Relaxed structures from a DFT study of Cl substituting for Co at the coincidence interface of B20 CoSi(001) with N-terminated TiN(111)

They can include metastable forms and reference structures, such as a clean host or a free molecule. Learned potentials proposed many of the starting structures, and made any amorphous part.

A periodic cell (ClCo71N60Si72Ti45), relaxed in r2SCAN with the first 54 atoms held:
249
Lattice="8.7644 0 0 -4.3822 13.1466 0 0.7467 -0.1852 22.2947" pbc="T T T"
Ti 0.09 1.75 17.892
Ti 5.977 6.956 17.897
Ti 0.124 12.297 17.925
Ti 6.015 1.684 18.019
Ti 1.597 4.384 18.033
Ti 4.493 4.379 17.973
Ti 3.064 6.923 18.027
Ti 3.074 1.722 18.06
Ti 7.395 4.309 18.058
Ti 0.034 7.047 18.051
Ti 1.582 9.596 18.06
Ti 4.477 9.56 18.067
Ti -1.312 9.662 18.142
Ti -2.784 12.291 18.069
Ti 3.059 12.15 18.187
N 5.948 5.239 18.941
N 3.077 0.031 19.008
N 5.958 -0.015 18.958
N 1.532 2.603 18.969
N 4.574 2.638 19.04
N 7.462 2.602 19.043
N 3.011 5.203 19.038
N 0.084 5.272 19.012
N 8.906 0.105 19.114
N 4.559 7.703 19.064
N -1.406 7.953 19.092
N 0.186 10.664 19.104
N 1.567 7.877 19.211
N 3.033 10.432 19.178
N -2.846 10.471 19.238
Co 2.188 0.262 20.638
Si 5.327 7.133 20.629
Co -2.133 9.058 20.647
Co 2.132 9.245 20.639
Co 6.234 0.248 20.744
Si 5.294 2.733 20.652
Si 1.304 2.799 20.677
Si 0.887 11.247 20.675
Si -0.209 4.94 20.756
Co 2.172 4.979 20.778
Co 6.237 5.01 20.767
Si 1.281 7.085 20.806
Si -3.098 11.272 20.809
Si 8.546 0.301 20.894
Co 7.627 2.656 21.034
Co 3.392 11.308 21.538
Si 4.17 0.264 21.617
Si -0.113 9.065 21.648
Si 4.188 4.735 21.657
Co -0.956 6.961 21.7
Si 4.215 9.076 21.666
Co 3.294 2.582 21.787
Co 3.347 6.999 21.851
Co -1.056 11.274 21.852
Co 0.278 1.771 0.293
Co 4.824 1.879 0.495
Si 5.755 4.085 0.524
Si 1.23 4.109 0.624
Co 0.412 6.209 0.619
Co 0.456 10.618 0.624
Co 4.814 10.553 0.617
Si 1.318 12.826 0.601
Si -3.14 12.877 0.623
Co 4.821 6.257 0.657
Si 5.693 8.441 0.658
Si 1.284 8.503 0.701
Si 7.017 1.879 1.264
Si -1.692 6.213 1.441
Si 2.678 1.852 1.473
Co -0.848 3.966 1.511
Co 3.583 4.008 1.528
Si 2.688 6.247 1.542
Si 2.665 10.685 1.454
Co -0.826 12.794 1.542
Co 3.537 12.793 1.506
Co -0.822 8.395 1.557
Co 3.564 8.425 1.581
Si -1.684 10.626 1.562
Co 5.739 0.569 2.746
Co 1.332 0.561 2.773
Si 0.46 2.667 2.783
Si 4.888 2.678 2.781
Co 1.343 4.912 2.778
Co 5.745 4.909 2.754
Si 0.492 7.073 2.844
Si 4.886 7.071 2.841
Co 1.356 9.347 2.817
Co 5.73 9.324 2.817
Si 4.861 11.475 2.839
Si 0.495 11.485 2.851
Si 7.861 0.516 3.621
Si -0.885 4.876 3.616
Si 3.503 4.873 3.637
Si 3.494 0.504 3.655
Co 2.611 2.72 3.664
Co 7.001 2.718 3.662
Co -1.748 7.129 3.681
Co 2.626 7.134 3.704
Si -0.877 9.282 3.679
Si 3.489 9.299 3.678
Co -1.753 11.522 3.725
Co 2.631 11.528 3.7
Co 0.435 1.818 4.944
Co 4.826 1.815 4.937
Co 4.826 6.21 4.943
Si 5.687 4.049 4.97
Si 1.303 4.056 4.971
Co 0.447 6.215 4.955
Si 1.321 8.477 5.024
Si 5.705 8.471 5.008
Co 0.442 10.624 4.986
Co 4.805 10.623 4.99
Si -3.084 12.832 5.024
Si 1.302 12.826 5.035
Si 2.688 1.855 5.807
Si 7.058 1.858 5.811
Co -0.844 4.012 5.806
Co 3.549 3.999 5.825
Si -1.688 6.283 5.778
Si 2.688 6.268 5.808
Co 3.551 8.433 5.88
Co -0.803 8.456 5.88
Si -1.664 10.678 5.877
Si 2.67 10.684 5.871
Co -0.817 12.774 5.921
Co 3.53 12.781 5.901
Co 1.386 0.547 7.136
Si 0.495 2.72 7.127
Co 1.373 4.92 7.095
Co 5.747 4.928 7.082
Si 4.898 7.098 7.124
Co 1.376 9.383 7.131
Co 5.781 9.37 7.097
Co 5.752 0.536 7.152
Si 4.876 2.638 7.171
Si 0.536 7.138 7.183
Si 4.867 11.501 7.218
Si 0.474 11.465 7.415
Si -0.896 4.941 7.895
Si 3.48 4.861 7.943
Co -1.698 7.156 7.897
Co 2.709 2.706 8.011
Co 6.999 2.76 8.026
Co 2.639 7.121 8.012
Si 3.438 9.24 8.047
Si 3.53 0.494 8.093
Si 7.818 0.478 8.084
Si -0.767 9.296 8.127
Co -1.73 11.466 8.173
Co 2.502 11.552 8.401
Co 0.458 1.897 9.13
Si 5.569 4.038 9.226
Co 0.657 6.179 9.224
Co 4.815 6.16 9.155
Si 5.71 8.475 9.192
Co 4.769 10.572 9.211
Si 1.435 4.024 9.318
Co 4.885 1.806 9.38
Si -3.11 12.896 9.373
Co 0.39 10.518 10.003
Co 3.674 8.159 10.146
Si 1.283 12.873 10.144
Si 7.248 1.975 10.23
Cl -0.973 5.132 10.164
Si 2.781 6.027 10.243
Co -1.031 8.297 10.177
Si 1.32 8.173 10.305
Si 2.787 10.326 10.34
Co -1.06 12.876 10.277
Si 2.347 1.91 10.376
Co 3.639 3.839 10.418
Si -1.997 10.452 10.366
Co 3.68 12.896 10.357
Si 5.837 6.891 11.099
N 1.611 2.485 11.943
N 7.364 2.59 11.88
N 4.465 2.708 11.908
N 3.034 5.267 11.874
N 1.589 13.027 11.932
N 8.906 -0.049 12.017
N -1.5 7.75 11.967
N 4.542 7.814 11.967
N -2.735 10.471 11.988
N 0.155 10.509 11.972
N 3.028 0.017 12.06
N 5.913 5.419 12.084
N 1.532 7.849 12.059
N 3.002 10.489 12.058
N 0.141 5.208 12.251
Ti 7.425 0.829 12.948
Ti 4.51 0.97 12.893
Ti 0.145 3.47 12.936
Ti 5.926 3.577 12.94
Ti 0.032 8.788 12.914
Ti 3.02 3.516 13.004
Ti 3.076 8.725 13.001
Ti 4.532 11.41 12.97
Ti -1.295 11.451 12.97
Ti 1.572 0.829 13.108
Ti 1.535 6.119 13.081
Ti 1.555 11.359 13.123
Ti -1.296 6.082 13.177
Ti 4.44 6.108 13.236
Ti 5.95 8.788 13.185
N 5.949 1.738 14.241
N 0.094 1.719 14.291
N 3.061 1.739 14.289
N 1.579 4.323 14.321
N 7.404 4.329 14.3
N 4.483 4.354 14.299
N 3.004 7.024 14.35
N -1.327 9.629 14.328
N 1.56 9.602 14.33
N 4.481 9.631 14.325
N -2.805 12.224 14.322
N 0.119 12.247 14.323
N 3.05 12.238 14.302
N 0.115 7.017 14.361
N 5.952 7.022 14.384
Ti 7.407 2.624 15.45
Ti 3.051 -0.017 15.507
Ti 5.977 -0.007 15.496
Ti 1.576 2.588 15.506
Ti 4.495 2.626 15.477
Ti 3.017 5.235 15.527
Ti 5.95 5.261 15.527
Ti 1.582 7.891 15.549
Ti 0.086 10.484 15.536
Ti 8.859 -0.066 15.559
Ti 0.113 5.202 15.579
Ti -1.348 7.897 15.553
Ti 4.474 7.885 15.58
Ti -2.802 10.499 15.561
Ti 3.065 10.496 15.562
N 1.591 0.849 16.733
N 4.505 0.894 16.707
N 7.42 0.853 16.697
N 0.102 3.487 16.7
N 3.029 3.475 16.723
N 5.967 3.478 16.691
N -1.322 6.122 16.729
N 4.472 6.099 16.733
N 1.606 11.378 16.741
N 1.55 6.131 16.762
N 3.023 8.732 16.811
N 0.106 8.783 16.794
N 5.968 8.783 16.778
N -1.353 11.388 16.766
N 4.493 11.363 16.821

A periodic cell (Co72N60Si72Ti45), relaxed in r2SCAN with the first 54 atoms held:
249
Lattice="8.7644 0 0 -4.3822 13.1466 0 0.7467 -0.1852 22.2947" pbc="T T T"
Ti 0.09 1.75 17.892
Ti 5.977 6.956 17.897
Ti 0.124 12.297 17.925
Ti 6.015 1.684 18.019
Ti 1.597 4.384 18.033
Ti 4.493 4.379 17.973
Ti 3.064 6.923 18.027
Ti 3.074 1.722 18.06
Ti 7.395 4.309 18.058
Ti 0.034 7.047 18.051
Ti 1.582 9.596 18.06
Ti 4.477 9.56 18.067
Ti -1.312 9.662 18.142
Ti -2.784 12.291 18.069
Ti 3.059 12.15 18.187
N 5.948 5.239 18.941
N 3.077 0.031 19.008
N 5.958 -0.015 18.958
N 1.532 2.603 18.969
N 4.574 2.638 19.04
N 7.462 2.602 19.043
N 3.011 5.203 19.038
N 0.084 5.272 19.012
N 8.906 0.105 19.114
N 4.559 7.703 19.064
N -1.406 7.953 19.092
N 0.186 10.664 19.104
N 1.567 7.877 19.211
N 3.033 10.432 19.178
N -2.846 10.471 19.238
Co 2.188 0.262 20.638
Si 5.327 7.133 20.629
Co -2.133 9.058 20.647
Co 2.132 9.245 20.639
Co 6.234 0.248 20.744
Si 5.294 2.733 20.652
Si 1.304 2.799 20.677
Si 0.887 11.247 20.675
Si -0.209 4.94 20.756
Co 2.172 4.979 20.778
Co 6.237 5.01 20.767
Si 1.281 7.085 20.806
Si -3.098 11.272 20.809
Si 8.546 0.301 20.894
Co 7.627 2.656 21.034
Co 3.392 11.308 21.538
Si 4.17 0.264 21.617
Si -0.113 9.065 21.648
Si 4.188 4.735 21.657
Co -0.956 6.961 21.7
Si 4.215 9.076 21.666
Co 3.294 2.582 21.787
Co 3.347 6.999 21.851
Co -1.056 11.274 21.852
Co 0.275 1.776 0.304
Co 4.823 1.882 0.513
Si 5.759 4.089 0.544
Si 1.229 4.109 0.644
Co 0.414 6.211 0.636
Co 0.453 10.62 0.636
Co 4.811 10.556 0.627
Si 1.319 12.834 0.614
Si -3.14 12.882 0.638
Co 4.822 6.253 0.675
Si 5.693 8.441 0.672
Si 1.284 8.503 0.716
Si 7.018 1.89 1.289
Si 2.677 1.865 1.492
Si -1.692 6.217 1.461
Si 2.663 10.693 1.468
Co 3.536 12.805 1.531
Co -0.847 3.973 1.553
Co 3.583 4.013 1.551
Si 2.686 6.25 1.558
Co -0.824 8.397 1.576
Co 3.563 8.427 1.597
Si -1.686 10.634 1.574
Co -0.828 12.805 1.56
Co 1.331 0.579 2.797
Co 5.736 0.585 2.773
Si 0.462 2.684 2.83
Si 4.888 2.692 2.824
Co 1.344 4.92 2.814
Co 5.75 4.918 2.793
Co 5.73 9.332 2.837
Co 1.352 9.355 2.838
Si 0.489 7.077 2.874
Si 4.886 7.075 2.868
Si 0.492 11.498 2.872
Si 4.859 11.487 2.858
Si 3.497 0.525 3.686
Si 7.857 0.539 3.653
Co 2.612 2.738 3.71
Co 6.999 2.742 3.717
Si -0.885 4.884 3.674
Si 3.504 4.879 3.675
Co -1.747 7.134 3.724
Co 2.624 7.14 3.733
Si -0.879 9.288 3.705
Si 3.485 9.309 3.697
Co -1.757 11.539 3.747
Co 2.624 11.548 3.726
Co 0.426 1.842 4.997
Co 4.824 1.839 5.001
Si 1.3 4.076 5.035
Si 5.693 4.065 5.04
Co 0.444 6.223 5
Co 4.825 6.216 4.982
Si 5.701 8.479 5.033
Co 0.436 10.641 5.011
Co 4.801 10.638 5.01
Si 1.312 8.482 5.056
Si -3.087 12.856 5.053
Si 1.299 12.854 5.079
Si 2.688 1.88 5.868
Si 7.05 1.9 5.885
Co -0.844 4.044 5.93
Co 3.555 4.007 5.896
Si -1.677 6.287 5.852
Si 2.69 6.278 5.852
Co -0.808 8.45 5.925
Co 3.545 8.444 5.903
Si -1.67 10.69 5.894
Si 2.662 10.697 5.89
Co 3.52 12.808 5.935
Co -0.825 12.8 5.958
Co 5.774 9.38 7.12
Co 1.369 0.571 7.177
Co 5.736 0.58 7.217
Si 0.507 2.743 7.186
Co 5.768 4.949 7.156
Co 1.391 4.96 7.161
Si 4.895 7.112 7.152
Co 1.362 9.398 7.158
Si 4.867 11.516 7.225
Si 4.869 2.69 7.307
Si 0.518 7.138 7.263
Si 0.461 11.485 7.429
Si 3.501 4.856 8.028
Co -1.717 7.129 8.008
Si 3.525 0.53 8.135
Si 7.824 0.482 8.104
Co 2.66 2.739 8.113
Co 2.633 7.14 8.065
Si -0.783 9.309 8.143
Si 3.426 9.26 8.062
Co 7.006 2.823 8.158
Si -0.892 4.967 8.154
Co -1.743 11.487 8.181
Co 2.477 11.576 8.423
Co 0.398 1.896 9.202
Co 4.843 6.196 9.18
Si 5.692 8.529 9.214
Co 4.751 10.604 9.221
Co 0.589 6.209 9.319
Si 1.355 4.099 9.397
Si 5.735 4.169 9.435
Si -3.136 12.896 9.409
Co 4.842 1.852 9.557
Co 0.369 10.519 10.011
Si 1.239 12.835 10.148
Si 7.12 1.873 10.237
Si 2.766 6.072 10.226
Co 3.671 8.183 10.165
Co -1.054 8.284 10.181
Si 1.288 8.206 10.291
Co -1.081 12.86 10.284
Si 2.369 1.896 10.353
Co 3.603 3.923 10.386
Co -0.65 4.103 10.445
Si 2.776 10.338 10.351
Si -2.01 10.48 10.379
Co 3.647 12.884 10.383
Si 5.874 6.908 11.074
N 4.489 2.672 11.823
N 7.379 2.652 11.811
N 3.036 5.256 11.834
N 1.635 2.447 11.916
N 0.078 5.165 11.926
N 1.602 13.005 11.927
N 8.915 -0.064 12.019
N 5.931 5.418 12.021
N -1.485 7.761 11.968
N 1.531 7.841 12.034
N 4.556 7.815 11.955
N -2.736 10.466 12.001
N 0.157 10.496 11.984
N 3.036 -0.014 12.075
N 3.003 10.483 12.066
Ti 4.52 0.957 12.857
Ti 0.157 3.436 12.903
Ti 0.039 8.767 12.923
Ti 7.442 0.817 12.953
Ti 3.03 3.493 12.962
Ti 5.919 3.564 12.961
Ti 1.505 6.059 12.992
Ti 3.073 8.699 12.989
Ti -1.292 11.428 12.989
Ti 4.531 11.395 12.986
Ti 1.579 0.81 13.105
Ti -1.287 6.054 13.098
Ti 1.557 11.342 13.132
Ti 4.44 6.096 13.19
Ti 5.952 8.777 13.187
N 5.956 1.738 14.216
N 1.565 4.325 14.25
N 0.1 1.72 14.273
N 3.068 1.734 14.272
N 7.422 4.331 14.253
N 4.478 4.352 14.271
N 0.112 6.982 14.311
N 2.997 7.001 14.31
N -1.326 9.618 14.333
N 1.562 9.588 14.328
N 4.482 9.62 14.324
N -2.803 12.216 14.329
N 0.125 12.239 14.33
N 3.052 12.243 14.299
N 5.955 7.005 14.358
Ti 7.413 2.633 15.434
Ti 3.055 -0.02 15.507
Ti 5.98 0.002 15.486
Ti 1.576 2.597 15.485
Ti 4.503 2.624 15.456
Ti 0.109 5.2 15.531
Ti 3.018 5.227 15.492
Ti 5.953 5.258 15.5
Ti -1.34 7.873 15.534
Ti 1.578 7.865 15.522
Ti 0.09 10.469 15.544
Ti 8.862 -0.061 15.557
Ti 4.467 7.874 15.562
Ti -2.8 10.49 15.566
Ti 3.067 10.484 15.566
N 1.593 0.853 16.728
N 4.506 0.897 16.703
N 7.422 0.858 16.691
N 0.106 3.487 16.686
N 3.028 3.477 16.708
N 5.968 3.481 16.68
N -1.321 6.114 16.716
N 1.553 6.119 16.742
N 4.471 6.093 16.718
N 1.607 11.378 16.739
N 3.021 8.722 16.802
N 0.107 8.77 16.789
N 5.966 8.768 16.767
N -1.351 11.383 16.767
N 4.494 11.363 16.819

A periodic cell (ClCo71N60Si72Ti45), relaxed in r2SCAN with the first 54 atoms held:
249
Lattice="8.7644 0 0 -4.3822 13.1466 0 0.7467 -0.1852 22.2947" pbc="T T T"
Ti 0.09 1.75 17.892
Ti 5.977 6.956 17.897
Ti 0.124 12.297 17.925
Ti 6.015 1.684 18.019
Ti 1.597 4.384 18.033
Ti 4.493 4.379 17.973
Ti 3.064 6.923 18.027
Ti 3.074 1.722 18.06
Ti 7.395 4.309 18.058
Ti 0.034 7.047 18.051
Ti 1.582 9.596 18.06
Ti 4.477 9.56 18.067
Ti -1.312 9.662 18.142
Ti -2.784 12.291 18.069
Ti 3.059 12.15 18.187
N 5.948 5.239 18.941
N 3.077 0.031 19.008
N 5.958 -0.015 18.958
N 1.532 2.603 18.969
N 4.574 2.638 19.04
N 7.462 2.602 19.043
N 3.011 5.203 19.038
N 0.084 5.272 19.012
N 8.906 0.105 19.114
N 4.559 7.703 19.064
N -1.406 7.953 19.092
N 0.186 10.664 19.104
N 1.567 7.877 19.211
N 3.033 10.432 19.178
N -2.846 10.471 19.238
Co 2.188 0.262 20.638
Si 5.327 7.133 20.629
Co -2.133 9.058 20.647
Co 2.132 9.245 20.639
Co 6.234 0.248 20.744
Si 5.294 2.733 20.652
Si 1.304 2.799 20.677
Si 0.887 11.247 20.675
Si -0.209 4.94 20.756
Co 2.172 4.979 20.778
Co 6.237 5.01 20.767
Si 1.281 7.085 20.806
Si -3.098 11.272 20.809
Si 8.546 0.301 20.894
Co 7.627 2.656 21.034
Co 3.392 11.308 21.538
Si 4.17 0.264 21.617
Si -0.113 9.065 21.648
Si 4.188 4.735 21.657
Co -0.956 6.961 21.7
Si 4.215 9.076 21.666
Co 3.294 2.582 21.787
Co 3.347 6.999 21.851
Co -1.056 11.274 21.852
Co 0.279 1.768 0.291
Co 4.827 1.877 0.493
Si 5.759 4.08 0.526
Si 1.231 4.103 0.628
Co 0.412 6.2 0.618
Co 4.817 10.543 0.611
Co 0.458 10.611 0.617
Si 1.32 12.822 0.595
Si -3.139 12.874 0.619
Co 4.824 6.246 0.66
Si 5.691 8.429 0.656
Si 1.282 8.493 0.699
Si 7.02 1.874 1.262
Si -1.691 6.197 1.443
Si 2.667 10.67 1.449
Si 2.682 1.849 1.472
Co -0.846 3.958 1.518
Co 3.589 4.001 1.531
Si 2.688 6.232 1.542
Co -0.824 12.787 1.535
Co 3.54 12.783 1.498
Co -0.822 8.373 1.554
Co 3.567 8.406 1.578
Si -1.684 10.607 1.553
Co 5.743 0.56 2.737
Co 1.333 0.553 2.762
Si 0.467 2.66 2.787
Si 4.895 2.671 2.784
Co 1.347 4.896 2.787
Co 5.752 4.895 2.767
Si 0.49 7.047 2.848
Co 1.357 9.321 2.81
Co 5.732 9.297 2.814
Si 0.497 11.469 2.829
Si 4.861 11.456 2.823
Si 4.888 7.048 2.851
Si 3.498 0.496 3.638
Si 7.866 0.505 3.611
Si -0.88 4.852 3.637
Si 3.51 4.853 3.649
Co 2.621 2.712 3.667
Co 7.009 2.708 3.668
Co -1.745 7.09 3.697
Co 2.631 7.097 3.705
Si -0.885 9.239 3.672
Si 3.489 9.263 3.673
Co -1.756 11.493 3.7
Co 2.635 11.504 3.686
Co 0.445 1.809 4.941
Co 4.838 1.808 4.941
Co 0.435 10.588 4.939
Si 1.315 4.044 4.994
Si 5.702 4.029 4.993
Co 0.445 6.185 4.971
Co 4.83 6.18 4.963
Si 1.302 8.422 4.998
Si 5.704 8.427 5.015
Co 4.82 10.583 4.963
Si -3.08 12.816 4.99
Si 1.307 12.816 4.995
Si 2.708 1.847 5.81
Si 7.071 1.853 5.818
Si -1.677 6.239 5.828
Si 2.69 6.238 5.827
Si -1.682 10.619 5.831
Si 2.688 10.633 5.835
Co -0.838 12.767 5.842
Co -0.828 3.995 5.861
Co 3.563 3.975 5.852
Co -0.825 8.375 5.881
Co 3.553 8.38 5.877
Co 3.54 12.765 5.864
Co 1.358 9.306 7.05
Co 1.411 0.525 7.1
Co 5.751 0.51 7.105
Si 0.541 2.69 7.116
Co 1.393 4.918 7.13
Co 5.777 4.885 7.113
Si 4.905 7.067 7.147
Co 5.803 9.295 7.125
Si 4.894 11.457 7.139
Si 4.894 2.627 7.21
Si 0.462 11.407 7.174
Si 0.516 7.105 7.253
Si 7.841 0.462 8.024
Si 3.513 4.811 7.982
Si -0.858 4.867 8.025
Co -1.718 7.057 8.036
Si 3.401 9.208 8.044
Si 3.578 0.414 8.065
Co 2.695 2.693 8.056
Co 7.048 2.755 8.07
Co 2.636 7.084 8.054
Co -1.716 11.42 8.081
Co 2.575 11.48 8.133
Si -0.773 9.255 8.15
Co 0.491 1.84 9.128
Co 4.829 10.527 9.129
Co 4.831 6.129 9.158
Si 5.687 4.02 9.342
Co 0.519 6.12 9.301
Si 5.685 8.391 9.327
Si -3.032 12.861 9.29
Co 4.845 1.779 9.39
Si 1.383 4.037 9.358
Cl 1.112 11.011 9.866
Si 7.288 1.917 10.197
Si 2.798 6.015 10.211
Co -1.016 8.148 10.24
Co 3.612 8.21 10.191
Co 3.754 12.839 10.234
Si 1.303 7.982 10.348
Co -1.064 12.831 10.277
Si 5.839 0.046 10.372
Si 2.395 1.881 10.365
Co 3.637 3.841 10.404
Co -0.64 4.098 10.394
Si 6.803 5.992 10.381
Si -2.039 10.442 10.369
Si 3.209 10.5 10.504
N 7.395 2.652 11.813
N 3.04 5.254 11.826
N 1.642 2.471 11.929
N 4.484 2.701 11.923
N 8.867 -0.073 12.024
N 0.064 5.17 11.952
N 6.024 5.437 11.952
N 4.445 7.933 11.992
N -2.768 10.493 12.01
N 5.903 -0.095 12.094
N 3.037 0.014 12.064
N 1.523 7.844 12.091
N -1.356 7.903 12.066
N 0.117 10.516 12.21
N 2.987 10.525 12.178
Ti 0.157 3.485 12.907
Ti 7.456 0.855 12.978
Ti 4.483 0.995 12.991
Ti 3.039 3.526 12.99
Ti 5.933 3.562 12.973
Ti 1.514 6.077 13.023
Ti 4.526 6.208 12.982
Ti 3.045 8.717 13.031
Ti 0.07 8.818 13.03
Ti 5.943 8.757 13.049
Ti -1.315 11.443 13.003
Ti 1.574 0.839 13.08
Ti -1.319 6.176 13.114
Ti 4.532 11.432 13.066
Ti 1.527 11.377 13.207
N 5.959 1.773 14.247
N 4.495 4.413 14.241
N 0.099 1.727 14.285
N 3.046 1.758 14.299
N 1.565 4.346 14.261
N 7.43 4.36 14.265
N 3.015 6.995 14.304
N 5.948 7.026 14.316
N 0.125 6.991 14.351
N -1.36 9.633 14.384
N 1.565 9.611 14.407
N 4.489 9.633 14.355
N -2.811 12.238 14.354
N 0.098 12.269 14.389
N 3.047 12.266 14.356
Ti 7.408 2.648 15.444
Ti 3.028 -0.004 15.532
Ti 5.979 0.046 15.515
Ti 1.574 2.614 15.489
Ti 4.503 2.637 15.49
Ti 0.112 5.212 15.544
Ti 3.04 5.252 15.475
Ti 5.951 5.269 15.482
Ti -1.339 7.889 15.545
Ti 4.475 7.876 15.54
Ti 8.859 -0.043 15.58
Ti 1.567 7.875 15.56
Ti -2.807 10.489 15.588
Ti 0.092 10.489 15.603
Ti 3.052 10.488 15.611
N 1.589 0.867 16.743
N 4.501 0.912 16.718
N 7.42 0.872 16.707
N 0.103 3.502 16.694
N 3.028 3.498 16.709
N 5.968 3.499 16.682
N -1.325 6.123 16.716
N 1.56 6.12 16.744
N 4.478 6.101 16.71
N 3.031 8.722 16.808
N 0.104 8.775 16.807
N 5.962 8.769 16.771
N -1.366 11.389 16.781
N 1.607 11.387 16.761
N 4.496 11.368 16.828
